Relaxed point defects in CuInTe2 (I-42d)

Each is one defect in a periodic cell, named by the atoms that it adds and removes. Nearby atoms may have rearranged, and its site needn't be the most stable one. Unless it was free, the lattice is the bulk crystal's, which may come from another functional.

One Te vacancy (Cu12In12Te23, charge +2), loosely relaxed in r2SCAN:
47
Lattice="3.1161 -9.3482 -6.2427 3.1161 9.3482 -6.2427 9.3482 -3.1161 6.2427" pbc="T T T"
Cu 6.194 -3.198 -9.391
Cu 5.905 3.489 -9.006
In 9.739 -0.435 -8.943
Te 4.563 -4.421 -7.814
Te 7.685 -1.844 -7.772
Te 4.634 1.716 -7.801
In 6.62 -5.794 -6.627
Cu 9.321 -3.149 -6.231
In 6.237 0.044 -6.213
Cu 9.387 3.088 -6.222
In 6.17 6.2 -6.237
In 12.513 -0.002 -6.148
Te 14.234 -4.689 -4.665
Te 10.691 -1.575 -4.701
Te 4.459 -1.515 -4.68
Te 8.058 1.525 -4.694
Te 4.444 4.621 -4.689
Te 8.032 -4.656 -4.559
In 6.3 3.102 -3.185
Cu 9.303 6.244 -3.152
Cu 9.4 -6.288 -3.105
In 6.189 -3.06 -3.097
In 12.433 -3.14 -3.148
Cu 9.376 -0.026 -3.116
Cu 3.109 0.053 -3.147
Te 10.842 -11.07 -1.605
Te 10.871 -4.864 -1.555
Te 1.595 -1.343 -1.594
Te 7.792 -1.326 -1.565
Te 4.691 1.352 -1.588
Te 10.913 1.354 -1.587
Te 7.777 4.881 -1.568
Te 7.837 -7.594 -1.526
Te 4.714 -4.883 -1.517
Cu 12.097 5.851 -0.379
Cu 12.445 -6.139 0.011
In 9.322 -3.096 0.009
Cu 12.438 -0.006 -0.033
Cu 6.283 0.056 -0.014
In 9.371 3.119 -0.033
Te 4.906 -1.565 1.459
Te 11.111 -1.548 1.536
Te 7.615 1.576 1.543
Te 11.152 -7.738 1.552
Te 7.568 -4.664 1.557
In 9.33 -6.21 3.108
In 9.34 -0.033 3.073

One Te vacancy (Cu12In12Te23, charge -2), relaxed in r2SCAN:
47
Lattice="3.1161 -9.3482 -6.2427 3.1161 9.3482 -6.2427 9.3482 -3.1161 6.2427" pbc="T T T"
Cu 6.33 -3.094 -9.321
Cu 6.022 3.429 -9.051
Te 4.764 -4.451 -7.823
Te 7.898 -1.782 -7.778
Te 4.722 1.705 -7.751
Cu 3.194 -3.104 -6.302
Cu 9.348 -3.23 -6.229
In 6.333 -0.111 -6.236
Cu 3.164 3.125 -6.215
In 5.658 -6.653 -5.884
Te 7.916 -4.802 -4.768
Te 14.282 -4.676 -4.662
Te 4.497 -1.569 -4.666
Te 10.702 -1.602 -4.703
Te 8.039 1.559 -4.698
Te 4.534 4.69 -4.683
In 5.549 -8.862 -3.437
In 6.345 -3.152 -3.192
Cu 9.321 -6.196 -3.129
In 12.483 -3.105 -3.129
Cu 9.375 -0.017 -3.131
Cu 3.24 0.066 -3.096
In 6.229 3.056 -3.082
Te 10.912 -11.054 -1.621
Te 7.79 -7.648 -1.646
Te 10.927 -4.883 -1.575
Te 1.669 -1.374 -1.591
Te 7.793 -1.334 -1.552
Te 10.963 1.343 -1.577
Te 7.841 4.877 -1.598
Te 4.781 -4.86 -1.514
Te 4.665 1.431 -1.475
Cu 12.194 5.89 -0.358
In 9.296 -9.329 -0.04
Cu 6.37 -6.283 -0.002
In 9.394 -3.086 -0.019
Cu 6.184 -0.031 0.007
In 9.377 3.117 -0.012
In 3.249 -3.075 0.087
Te 11.183 -7.816 1.506
Te 7.585 1.574 1.532
Te 7.636 -4.653 1.563
Te 11.151 -1.548 1.583
Te 4.774 -1.402 1.672
Cu 6.217 -3.062 3.045
In 9.42 -6.239 3.093
In 9.412 0.114 3.127

One Te vacancy (Cu12In12Te23, charge +1, atomic moments summing to 0.6 μB), relaxed in r2SCAN:
47
Lattice="3.1161 -9.3482 -6.2427 3.1161 9.3482 -6.2427 9.3482 -3.1161 6.2427" pbc="T T T"
Cu 6.21 -3.185 -9.404
In 9.683 -0.325 -9.034
Cu 5.915 3.52 -9.017
Te 4.711 -4.478 -7.758
Te 7.711 -1.812 -7.809
Te 4.657 1.727 -7.814
Cu 3.175 -3.069 -6.274
Cu 9.318 -3.148 -6.273
In 6.192 6.197 -6.251
In 6.243 0.035 -6.21
In 12.502 -0.011 -6.179
In 6.039 -6.389 -6.015
Te 7.985 -4.688 -4.683
Te 14.226 -4.687 -4.679
Te 10.672 -1.573 -4.72
Te 4.481 -1.533 -4.68
Te 8.012 1.58 -4.684
Te 4.454 4.634 -4.709
In 12.435 -3.121 -3.156
Cu 9.367 0.01 -3.157
Cu 9.399 -6.18 -3.137
In 6.282 -3.074 -3.143
Cu 3.175 0.067 -3.136
In 6.211 3.101 -3.101
Te 10.876 -11.044 -1.633
Te 7.865 -7.557 -1.555
Te 1.614 -1.343 -1.612
Te 7.817 -1.305 -1.573
Te 10.914 1.359 -1.595
Te 7.796 4.896 -1.6
Te 4.744 -4.856 -1.543
Te 10.919 -4.857 -1.539
Te 4.649 1.389 -1.518
Cu 12.109 5.857 -0.396
Cu 6.277 -6.259 0.009
In 9.363 -3.067 -0.006
Cu 12.444 -0.014 -0.04
Cu 6.269 0.056 -0.038
In 9.346 3.121 -0.043
Te 11.157 -7.739 1.519
Te 7.601 -4.659 1.53
Te 4.916 -1.562 1.46
Te 7.599 1.586 1.547
Te 11.125 -1.535 1.563
In 9.348 -6.216 3.096
Cu 6.225 -3.102 3.069
In 9.399 0.073 3.105

One Te vacancy (Cu12In12Te23, charge -1, atomic moments summing to 0.7 μB), relaxed in r2SCAN:
47
Lattice="3.1161 -9.3482 -6.2427 3.1161 9.3482 -6.2427 9.3482 -3.1161 6.2427" pbc="T T T"
Cu 6.302 -3.15 -9.264
Cu 5.967 3.466 -9.063
Te 7.894 -1.674 -7.892
Te 4.698 1.718 -7.781
Te 4.789 -4.55 -7.695
Cu 3.192 -3.116 -6.29
Cu 9.327 -3.133 -6.289
In 6.313 -0.074 -6.261
In 12.408 0.006 -6.28
Cu 3.152 3.112 -6.226
In 5.927 -6.633 -5.805
Te 7.969 -4.717 -4.746
Te 4.501 -1.562 -4.686
Te 10.681 -1.576 -4.704
Te 8.004 1.568 -4.692
Te 4.494 4.674 -4.672
Te 14.262 -4.721 -4.632
In 5.879 -8.892 -3.522
In 6.309 -3.123 -3.166
Cu 9.361 -6.187 -3.139
In 12.465 -3.105 -3.144
Cu 3.207 0.045 -3.125
Cu 9.361 0.009 -3.134
In 6.205 3.07 -3.077
Te 10.907 -11.069 -1.599
Te 7.802 -7.593 -1.627
Te 10.946 -4.882 -1.566
Te 1.641 -1.379 -1.603
Te 7.823 -1.35 -1.562
Te 10.939 1.345 -1.568
Te 7.811 4.877 -1.587
Te 4.734 -4.845 -1.532
Te 4.665 1.371 -1.482
Cu 12.166 5.844 -0.341
Cu 6.299 -6.27 -0.013
In 9.389 -3.108 -0.01
Cu 6.236 -0.042 -0.001
In 9.35 3.11 -0.008
In 3.18 -3.086 0.077
Te 11.138 -7.795 1.495
Te 7.591 -4.651 1.551
Te 4.829 -1.46 1.623
Te 11.135 -1.55 1.577
Te 7.597 1.55 1.557
In 9.369 -6.235 3.089
Cu 6.212 -3.079 3.088
In 9.423 0.085 3.151

One In vacancy (Cu12In11Te24, charge -3), relaxed in r2SCAN:
47
Lattice="3.1161 -9.3482 -6.2427 3.1161 9.3482 -6.2427 9.3482 -3.1161 6.2427" pbc="T T T"
Cu 6.238 -0.009 -12.452
Cu 6.345 -3.083 -9.293
In 9.257 -0.126 -9.268
Cu 6.147 3.074 -9.312
Te 4.681 -4.45 -7.785
Te 7.648 -1.615 -7.655
Te 4.813 1.635 -7.659
Cu 9.252 -3.078 -6.33
Cu 3.198 3.08 -6.311
In 6.252 -6.246 -6.239
Cu 3.144 -3.026 -6.18
In 12.43 0.012 -6.215
Cu 9.296 3.023 -6.18
In 6.231 6.191 -6.243
Te 4.624 -1.422 -4.849
Te 7.852 1.403 -4.829
Te 4.487 -7.79 -4.657
Te 7.965 -4.642 -4.671
Te 10.674 -1.587 -4.697
Te 4.478 4.653 -4.664
Te 14.232 -4.676 -4.629
In 6.082 -3.04 -3.198
Cu 3.174 -0.111 -3.203
Cu 9.32 0.085 -3.191
In 6.358 3.034 -3.229
Cu 9.339 -6.217 -3.136
In 12.468 3.103 -3.119
Cu 9.328 6.225 -3.137
In 12.543 -2.964 -3.037
Te 10.896 -11.112 -1.555
Te 7.778 -7.599 -1.587
Te 4.678 -4.905 -1.563
Te 10.917 -4.858 -1.587
Te 1.571 -1.352 -1.566
Te 7.801 -1.367 -1.606
Te 10.909 1.338 -1.558
Te 4.67 1.361 -1.61
Te 7.761 4.881 -1.56
Cu 6.237 -0.002 -0.054
In 9.346 -3.112 -0.012
In 9.381 3.159 -0.018
Te 11.125 -7.777 1.546
Te 7.576 -4.701 1.543
Te 4.866 -1.541 1.539
Te 7.596 1.558 1.535
Te 11.137 -1.562 1.557
In 9.377 0.002 3.128

One In vacancy (Cu12In11Te24, charge -2, atomic moments summing to 0.7 μB), relaxed in r2SCAN:
47
Lattice="3.1161 -9.3482 -6.2427 3.1161 9.3482 -6.2427 9.3482 -3.1161 6.2427" pbc="T T T"
Cu 6.246 -0.013 -12.467
Cu 6.31 -3.081 -9.307
In 9.272 -0.096 -9.281
Cu 6.159 3.083 -9.325
Te 4.667 -4.458 -7.789
Te 7.689 -1.692 -7.685
Te 4.805 1.681 -7.675
Cu 9.296 -3.102 -6.272
Cu 3.179 3.099 -6.28
In 6.252 -6.241 -6.238
Cu 3.152 -3.019 -6.172
In 12.441 0.014 -6.228
Cu 9.297 3.034 -6.172
In 6.232 6.199 -6.247
Te 4.635 -1.413 -4.869
Te 7.849 1.408 -4.839
Te 4.478 -7.792 -4.663
Te 7.962 -4.65 -4.654
Te 10.689 -1.566 -4.68
Te 4.48 4.655 -4.654
Te 14.225 -4.671 -4.65
In 6.077 -3.032 -3.197
Cu 3.19 -0.103 -3.208
Cu 9.311 0.085 -3.193
In 6.355 3.02 -3.212
Cu 9.35 -6.219 -3.118
Cu 9.324 6.225 -3.147
In 12.537 -2.983 -3.035
Te 10.893 -11.124 -1.56
Te 7.772 -7.589 -1.573
Te 4.681 -4.902 -1.557
Te 10.921 -4.854 -1.579
Te 1.579 -1.352 -1.574
Te 7.791 -1.364 -1.609
Te 10.907 1.331 -1.567
Te 4.665 1.358 -1.606
Te 7.763 4.887 -1.564
Cu 6.231 -0.006 -0.054
In 9.334 -3.112 -0.02
In 9.362 3.142 -0.006
Te 11.133 -7.781 1.543
Te 7.578 -4.699 1.549
Te 4.86 -1.541 1.543
Te 7.578 1.552 1.538
Te 11.129 -1.572 1.555
In 9.363 -6.244 3.117
In 9.362 -0.005 3.122

One interstitial Te atom (Cu12In12Te25, charge -2), loosely relaxed in r2SCAN:
49
Lattice="3.1161 -9.3482 -6.2427 3.1161 9.3482 -6.2427 9.3482 -3.1161 6.2427" pbc="T T T"
Cu 6.17 -3.149 -9.315
Cu 6.25 3.091 -9.285
In 9.243 -0.004 -9.235
Te 4.526 -4.618 -7.96
Te 7.718 -1.805 -7.719
Te 4.854 1.654 -7.669
In 6.181 -6.343 -6.448
Cu 9.388 -3.126 -6.276
Cu 3.159 -9.353 -6.204
Cu 3.267 3.044 -6.201
In 6.304 6.255 -6.119
In 6.413 -0.161 -5.755
Te 4.121 -1.723 -4.971
Te 7.828 -4.667 -4.883
Te 8.21 1.997 -4.888
Te 10.811 -1.573 -4.753
Te 4.489 -7.777 -4.662
Te 14.247 -4.677 -4.674
Te 4.528 4.676 -4.603
Te 2.283 1.504 -4.378
Te 10.579 -7.329 -4.33
In 5.945 -3.175 -3.455
Cu 9.611 0.318 -3.48
In 12.563 -3.058 -3.062
Te 7.366 -0.881 -3.055
In 6.333 3.062 -3.085
Cu 8.962 -5.881 -3.006
Cu 3.373 -0.313 -2.958
In 12.45 2.99 -2.969
Te 11.023 -11.099 -1.576
Te 4.714 -4.794 -1.563
Te 10.779 -4.767 -1.632
Te 7.789 -7.582 -1.517
Te 1.607 -1.416 -1.472
Te 4.847 1.211 -1.466
Te 7.856 4.867 -1.542
Te 10.878 1.233 -1.432
Cu 12.208 -6.437 -0.267
In 9.443 -9.372 -0.056
Cu 6.518 -5.853 -0.105
Te 8.343 -0.869 0.062
In 9.298 3.083 0.089
In 9.832 -3.12 0.368
Cu 6.124 0.332 0.535
Te 11.095 -7.846 1.605
Te 7.81 -4.598 1.682
Te 4.86 -1.52 1.76
In 9.28 -0.161 2.705
Cu 6.319 -3.116 3.203

One interstitial Te atom (Cu12In12Te25, charge -1, atomic moments summing to 0.6 μB), loosely relaxed in r2SCAN:
49
Lattice="3.1161 -9.3482 -6.2427 3.1161 9.3482 -6.2427 9.3482 -3.1161 6.2427" pbc="T T T"
Cu 6.191 -3.155 -9.349
In 9.288 0.015 -9.288
Te 4.6 -4.565 -7.895
Te 7.733 -1.777 -7.78
Te 4.716 1.781 -7.85
In 6.201 -6.299 -6.373
Cu 9.36 -3.114 -6.302
In 6.242 0.034 -6.203
Cu 3.181 3.041 -6.213
In 6.288 6.245 -6.146
Te 4.349 -1.607 -4.877
Te 8.046 1.796 -4.878
Te 7.937 -4.689 -4.83
Te 10.792 -1.56 -4.815
Te 4.482 -7.772 -4.672
Te 14.255 -4.685 -4.698
Te 4.492 4.658 -4.652
Te 2.249 1.492 -4.378
Te 10.641 -7.347 -4.343
Cu 9.518 0.182 -3.483
In 6.078 -3.238 -3.388
In 12.497 -3.088 -3.159
Cu 3.16 -6.181 -3.121
In 6.252 3.059 -3.089
In 12.445 2.988 -2.974
Cu 9.074 -5.919 -2.945
Cu 3.384 -0.249 -2.917
Te 7.426 -1.004 -2.609
Te 11.004 -11.106 -1.569
Te 4.706 -4.82 -1.559
Te 10.859 -4.77 -1.566
Te 7.815 4.866 -1.582
Te 7.792 -7.578 -1.517
Te 1.601 -1.414 -1.495
Te 10.836 1.217 -1.491
Te 4.822 1.252 -1.41
Cu 12.383 -6.304 -0.177
In 9.474 -9.332 -0.053
Cu 6.389 -6.016 -0.055
Cu 0.046 -0.002 0.021
In 9.308 3.099 0.039
Te 8.371 -0.91 0.099
In 9.783 -3.211 0.433
Cu 6.137 0.329 0.565
Te 11.142 -7.75 1.569
Te 7.713 -4.681 1.679
Te 4.866 -1.543 1.724
In 9.336 -0.095 2.849
Cu 6.307 -3.12 3.191

One interstitial In atom (Cu12In13Te24, charge +3), relaxed in r2SCAN:
49
Lattice="3.1161 -9.3482 -6.2427 3.1161 9.3482 -6.2427 9.3482 -3.1161 6.2427" pbc="T T T"
Cu 6.201 -3.162 -9.393
In 9.326 -0.006 -9.376
Cu 6.22 3.137 -9.329
Te 7.667 -1.73 -7.837
Te 4.602 1.824 -7.792
Te 4.677 -4.556 -7.724
Cu 9.207 -3.085 -6.27
Cu 3.169 -9.327 -6.234
In 6.319 -6.306 -6.158
Cu 3.128 -3.104 -6.193
In 6.165 0.045 -6.227
In 12.393 0.049 -6.179
Te 8.05 1.553 -4.754
Te 4.653 4.724 -4.753
Te 4.446 -7.772 -4.652
Te 8.068 -4.717 -4.667
Te 14.178 -4.629 -4.734
Te 4.517 -1.599 -4.663
Te 10.643 -1.594 -4.721
Cu 9.313 -0.041 -3.169
In 6.25 2.991 -3.161
Cu 9.45 -6.267 -3.124
In 6.291 -3.162 -3.117
In 12.376 -3.078 -3.074
Cu 3.22 -0.055 -3.071
Te 7.578 5.024 -1.73
Te 7.812 -7.596 -1.612
Te 4.706 -4.896 -1.572
Te 7.817 -1.362 -1.559
Te 1.571 -1.318 -1.563
Te 10.805 1.446 -1.635
Te 10.936 -4.918 -1.526
Te 4.743 1.312 -1.515
Te 10.726 -11.264 -1.403
In 9.185 3.398 -0.254
In 3.285 -2.991 -0.1
Cu 6.296 -6.219 -0.049
In 9.337 -3.145 -0.026
Cu 6.369 0.044 0.032
Cu 12.392 0.062 0.013
Te 11.13 -7.806 1.565
Te 7.591 -4.682 1.553
Te 4.951 -1.467 1.564
Te 7.784 1.542 1.589
In 10.915 1.564 1.568
Te 11.126 -1.622 1.66
In 9.415 -6.181 3.079
Cu 6.213 -3.129 3.053
In 9.266 -0.281 3.426

One interstitial In atom (Cu12In13Te24, charge +1), loosely relaxed in r2SCAN:
49
Lattice="3.1161 -9.3482 -6.2427 3.1161 9.3482 -6.2427 9.3482 -3.1161 6.2427" pbc="T T T"
Cu 6.274 -3.082 -9.326
Te 7.778 -1.719 -7.786
Te 4.688 1.784 -7.825
Te 4.69 -4.514 -7.681
Cu 9.306 -3.09 -6.252
Cu 3.154 -9.305 -6.22
In 6.292 -6.256 -6.159
Cu 3.131 -3.09 -6.2
In 6.204 0.024 -6.237
In 12.45 0.024 -6.199
Te 8.055 -4.677 -4.659
Te 14.208 -4.563 -4.688
Te 4.496 -1.564 -4.672
Te 10.686 -1.572 -4.7
Te 8.014 1.543 -4.711
Te 4.665 4.687 -4.722
Te 4.474 -7.776 -4.645
Cu 9.309 -0.05 -3.173
In 6.244 -9.329 -3.102
Cu 9.359 -6.265 -3.105
Cu 3.138 -6.198 -3.104
In 6.267 -3.124 -3.145
In 12.426 -3.079 -3.085
Cu 3.132 -0.064 -3.117
In 6.272 3.022 -3.094
Te 10.852 1.383 -1.699
Te 4.711 -4.868 -1.576
Te 10.928 -4.918 -1.561
Te 7.787 -1.355 -1.568
Te 4.638 1.334 -1.571
Te 7.707 4.943 -1.622
Te 10.829 -11.185 -1.49
Te 7.796 -7.575 -1.537
Te 1.552 -1.334 -1.543
In 9.319 -3.167 -0.052
In 3.232 -3.035 -0.071
Cu 12.449 -0.03 -0.065
In 9.228 3.202 -0.085
Cu 6.233 -6.223 -0.004
Cu 6.2 -0.001 -0.042
Te 7.571 -4.675 1.55
Te 7.502 1.526 1.541
Te 11.134 -7.787 1.572
Te 11.087 -1.681 1.572
Te 4.907 -1.515 1.57
In 11.044 1.562 1.564
In 9.379 -6.194 3.084
Cu 6.217 -3.122 3.091
In 9.232 -0.094 3.219

One interstitial In atom (Cu12In13Te24, charge +2, atomic moments summing to 0.7 μB), relaxed in r2SCAN:
49
Lattice="3.1161 -9.3482 -6.2427 3.1161 9.3482 -6.2427 9.3482 -3.1161 6.2427" pbc="T T T"
In 9.341 0.01 -9.356
Cu 6.27 -3.12 -9.346
Te 7.745 -1.725 -7.789
Te 4.651 1.796 -7.81
Te 4.669 -4.522 -7.712
Cu 3.156 -9.314 -6.223
In 6.292 -6.276 -6.172
Cu 3.104 -3.088 -6.21
Cu 9.288 -3.086 -6.239
In 6.192 0.035 -6.226
In 12.424 0.037 -6.194
Te 8.05 -4.693 -4.669
Te 14.205 -4.61 -4.709
Te 4.494 -1.577 -4.681
Te 10.683 -1.575 -4.692
Te 8.04 1.547 -4.727
Te 4.683 4.696 -4.734
Te 4.457 -7.772 -4.648
Cu 9.305 -0.055 -3.163
Cu 9.394 -6.273 -3.133
Cu 3.123 -6.202 -3.092
In 6.266 -3.136 -3.139
In 12.413 -3.09 -3.079
Cu 3.159 -0.058 -3.106
In 6.269 2.994 -3.11
Te 10.829 1.411 -1.667
Te 7.651 4.976 -1.665
Te 7.804 -7.582 -1.578
Te 4.708 -4.879 -1.571
Te 10.913 -4.913 -1.561
Te 7.782 -1.353 -1.56
Te 1.553 -1.325 -1.553
Te 10.78 -11.221 -1.455
Te 4.679 1.31 -1.541
In 9.205 3.281 -0.158
In 9.317 -3.152 -0.05
In 3.256 -3.007 -0.09
Cu 6.267 -6.22 -0.025
Cu 6.275 0.027 0.016
Cu 12.423 0.012 -0.032
Te 11.132 -7.798 1.568
Te 7.583 -4.678 1.551
Te 11.094 -1.648 1.609
Te 4.923 -1.494 1.573
Te 7.642 1.539 1.563
In 11.036 1.566 1.57
In 9.397 -6.19 3.081
Cu 6.212 -3.129 3.07
In 9.23 -0.173 3.3

Te in place of one Cu atom (Cu11In12Te25, charge +3), relaxed in r2SCAN:
48
Lattice="3.1161 -9.3482 -6.2427 3.1161 9.3482 -6.2427 9.3482 -3.1161 6.2427" pbc="T T T"
In 9.418 -0.122 -9.254
Cu 6.175 3.185 -9.28
Cu 6.294 -3.19 -9.238
Te 4.642 -4.476 -7.759
Te 4.679 1.791 -7.755
Te 7.785 -1.791 -7.726
In 6.338 -6.18 -6.319
Cu 9.357 3.061 -6.251
Cu 9.356 -3.152 -6.221
In 6.234 0.022 -6.21
In 12.367 0.068 -6.15
Cu 3.125 3.146 -6.23
In 6.27 6.122 -6.195
Te 8.01 -4.671 -4.656
Te 4.473 -1.595 -4.72
Te 10.655 -1.575 -4.674
Te 8.021 1.547 -4.673
Te 4.446 4.674 -4.656
Te 4.634 -7.604 -4.448
Te 14.032 -4.885 -4.4
Cu 3.23 0.085 -3.247
In 12.381 3.062 -3.218
Cu 9.35 -6.222 -3.125
In 6.241 -3.101 -3.112
Cu 9.359 0.008 -3.106
In 6.267 3.124 -3.149
In 12.353 -3.013 -2.98
Te 10.663 -10.911 -1.818
Te 1.822 -1.508 -1.838
Te 7.802 -7.568 -1.585
Te 4.72 -4.911 -1.555
Te 7.804 -1.343 -1.573
Te 4.712 1.349 -1.591
Te 10.926 1.337 -1.562
Te 7.78 4.915 -1.581
Te 10.864 -4.902 -1.537
In 9.273 3.064 -0.112
Cu 12.421 -6.232 -0.002
In 9.319 -3.114 -0.008
Cu 6.272 0.02 -0.045
Te 12.41 6.191 0.004
Te 11.115 -7.804 1.549
Te 7.541 -4.682 1.513
Te 11.123 -1.554 1.508
Te 4.866 -1.519 1.467
Te 7.546 1.582 1.534
Cu 6.138 -3.137 2.997
In 9.422 0.087 2.999

Te in place of one Cu atom (Cu11In12Te25, charge +1), loosely relaxed in r2SCAN:
48
Lattice="3.1161 -9.3482 -6.2427 3.1161 9.3482 -6.2427 9.3482 -3.1161 6.2427" pbc="T T T"
In 9.428 -0.039 -9.267
Cu 6.134 3.264 -9.271
Cu 6.26 -3.272 -9.192
Te 7.786 -1.777 -7.787
Te 4.654 1.807 -7.779
Te 4.604 -4.533 -7.732
In 6.294 -6.197 -6.274
In 6.253 0.031 -6.273
Cu 9.349 -3.108 -6.232
In 6.241 6.208 -6.208
Te 3.735 8.703 -5.771
Te 4.487 -1.543 -4.764
Te 7.993 -4.637 -4.678
Te 10.68 -1.511 -4.723
Te 7.984 1.585 -4.705
Te 4.425 4.686 -4.688
Te 4.619 -7.564 -4.409
Te 13.956 -4.969 -4.355
Cu 3.24 0.159 -3.29
In 12.331 3.065 -3.277
Cu 9.324 0.03 -3.156
In 6.235 3.153 -3.161
Cu 9.322 -6.205 -3.136
In 6.202 -3.094 -3.13
In 12.353 -3 -3.058
Te 1.859 -1.588 -1.975
Te 10.855 -11.072 -1.636
Te 10.858 -4.868 -1.555
Te 7.789 -1.338 -1.603
Te 4.692 1.379 -1.587
Te 10.874 1.368 -1.589
Te 7.769 4.945 -1.609
Te 7.819 -7.548 -1.54
Te 4.705 -4.883 -1.538
In 9.356 -9.362 -0.08
Cu 6.235 -0.001 -0.054
In 9.233 3.099 -0.099
Cu 6.235 -6.248 -0.016
Cu 12.41 -6.213 -0.001
In 9.311 -3.098 -0.006
Cu 12.429 0.048 -0.02
Te 11.07 -7.802 1.511
Te 7.503 -4.63 1.517
Te 4.866 -1.513 1.504
Te 11.068 -1.494 1.519
Te 7.511 1.579 1.517
Cu 6.193 -3.038 3.073
In 9.266 0.021 3.084

Te in place of one Cu atom (Cu11In12Te25, charge +2, atomic moments summing to 0.7 μB), loosely relaxed in r2SCAN:
48
Lattice="3.1161 -9.3482 -6.2427 3.1161 9.3482 -6.2427 9.3482 -3.1161 6.2427" pbc="T T T"
In 9.36 0.001 -9.336
Cu 6.363 -3.211 -9.181
Te 4.711 1.829 -7.752
Te 4.699 -4.481 -7.702
Te 7.84 -1.738 -7.737
In 6.297 -6.244 -6.195
Cu 3.109 -3.096 -6.223
Cu 9.375 -3.115 -6.202
In 6.266 0.039 -6.217
In 12.378 0.087 -6.18
Cu 9.354 3.098 -6.236
Cu 3.127 3.155 -6.228
In 6.271 6.123 -6.215
Te 4.509 -1.559 -4.714
Te 10.685 -1.545 -4.654
Te 4.46 4.678 -4.656
Te 4.512 -7.733 -4.61
Te 8.044 -4.666 -4.649
Te 8.028 1.57 -4.65
Te 13.991 -4.966 -4.302
Cu 3.259 0.116 -3.235
Cu 3.145 -6.209 -3.086
Cu 9.384 -6.202 -3.092
In 6.27 -3.091 -3.125
Cu 9.383 0.031 -3.085
In 6.267 3.144 -3.12
In 12.388 -2.993 -2.965
Te 10.646 -10.843 -1.86
Te 1.847 -1.528 -1.854
Te 7.791 -7.536 -1.576
Te 4.739 -4.902 -1.574
Te 7.809 -1.328 -1.566
Te 4.711 1.381 -1.565
Te 7.794 4.932 -1.556
Te 10.893 -4.866 -1.502
Te 10.934 1.376 -1.541
Te 11.967 5.695 -0.395
In 9.319 -3.096 0.011
Cu 6.234 -0.007 -0.039
In 9.254 3.066 -0.048
Te 11.144 -7.825 1.531
Te 7.548 -4.661 1.539
Te 4.827 -1.526 1.476
Te 11.126 -1.535 1.525
Te 7.517 1.544 1.55
In 9.303 -6.292 3.009
Cu 6.118 -3.11 3
In 9.454 0.132 3.034

Te in place of one In atom (Cu12In11Te25, charge +1), loosely relaxed in r2SCAN:
48
Lattice="3.1161 -9.3482 -6.2427 3.1161 9.3482 -6.2427 9.3482 -3.1161 6.2427" pbc="T T T"
Cu 6.23 -0.007 -12.466
Cu 6.278 -3.124 -9.358
Te 7.962 -1.898 -7.885
Te 4.553 1.911 -7.868
Te 4.689 -4.464 -7.812
Te 6.222 -0.034 -6.271
In 12.461 -0.018 -6.255
In 6.218 -6.228 -6.228
Cu 9.399 -3.203 -6.232
Te 4.457 -7.799 -4.676
Te 8.003 -4.693 -4.666
Te 14.248 -4.684 -4.662
Te 10.693 -1.578 -4.708
Te 4.461 4.663 -4.705
Te 4.324 -1.651 -4.581
Te 8.109 1.643 -4.614
In 6.271 -9.325 -3.154
Cu 3.092 -6.228 -3.145
Cu 9.371 -6.232 -3.106
In 6.247 -3.139 -3.096
In 12.457 -3.122 -3.136
Cu 3.063 0.008 -3.089
Cu 9.348 -0.03 -3.134
In 6.197 3.118 -3.103
Te 7.81 -7.583 -1.563
Te 4.671 -4.907 -1.566
Te 10.909 -4.874 -1.556
Te 7.785 -1.347 -1.558
Te 10.869 1.363 -1.589
Te 7.822 4.869 -1.597
Te 10.919 -11.121 -1.55
Te 1.542 -1.371 -1.541
Te 4.651 1.34 -1.547
Cu 12.451 -6.267 -0.021
Cu 6.275 -6.208 -0.004
In 3.136 -3.124 0.001
In 9.351 -3.112 -0.004
Cu 6.228 0.004 -0.003
Cu 12.39 0.043 0.004
In 9.341 3.122 0.02
Te 11.092 -7.792 1.552
Te 7.592 -4.656 1.569
Te 4.902 -1.563 1.55
Te 11.094 -1.547 1.567
Te 7.573 1.557 1.559
In 9.344 -6.227 3.117
Cu 6.255 -3.088 3.121
In 9.331 0.012 3.13

Cu in place of one Te atom (Cu13In12Te23, charge +1), relaxed in r2SCAN:
48
Lattice="3.1161 -9.3482 -6.2427 3.1161 9.3482 -6.2427 9.3482 -3.1161 6.2427" pbc="T T T"
Cu 6.295 -3.165 -9.324
Te 4.759 1.72 -7.857
Te 7.851 -1.747 -7.846
Te 4.73 -4.504 -7.741
In 12.386 -0.033 -6.278
Cu 3.187 3.11 -6.287
Cu 9.35 -3.165 -6.237
In 6.277 -0.055 -6.225
Cu 9.389 3.072 -6.242
In 5.976 -6.44 -6.003
Cu 4.142 -7.824 -4.672
Te 7.912 -4.728 -4.726
Te 4.454 -1.568 -4.693
Te 10.657 -1.576 -4.664
Te 7.977 1.572 -4.665
Te 4.5 4.655 -4.693
Te 14.309 -4.657 -4.611
In 6.013 -9.159 -3.323
Cu 9.332 -6.215 -3.159
Cu 3.048 -6.104 -3.079
In 6.262 -3.095 -3.133
In 12.446 -3.123 -3.118
Cu 3.176 0.043 -3.122
Cu 9.338 0.033 -3.114
In 6.205 3.104 -3.055
Te 10.973 -11.051 -1.561
Te 7.768 -7.603 -1.634
Te 4.72 -4.89 -1.565
Te 10.882 -4.888 -1.576
Te 1.636 -1.354 -1.568
Te 7.789 -1.322 -1.551
Te 10.945 1.347 -1.575
Te 7.832 4.891 -1.569
Te 4.62 1.371 -1.463
Cu 12.475 -6.234 -0.06
Cu 12.384 6.107 -0.109
In 3.171 -3.119 0.041
In 9.367 -3.084 -0.002
Cu 6.23 0.006 0.02
In 9.415 3.142 -0.012
Te 11.127 -7.823 1.471
Te 7.596 -4.667 1.548
Te 11.168 -1.54 1.538
Te 7.622 1.594 1.539
Te 4.866 -1.491 1.606
In 9.379 -6.232 3.116
Cu 6.271 -3.086 3.128
In 9.417 0.071 3.08
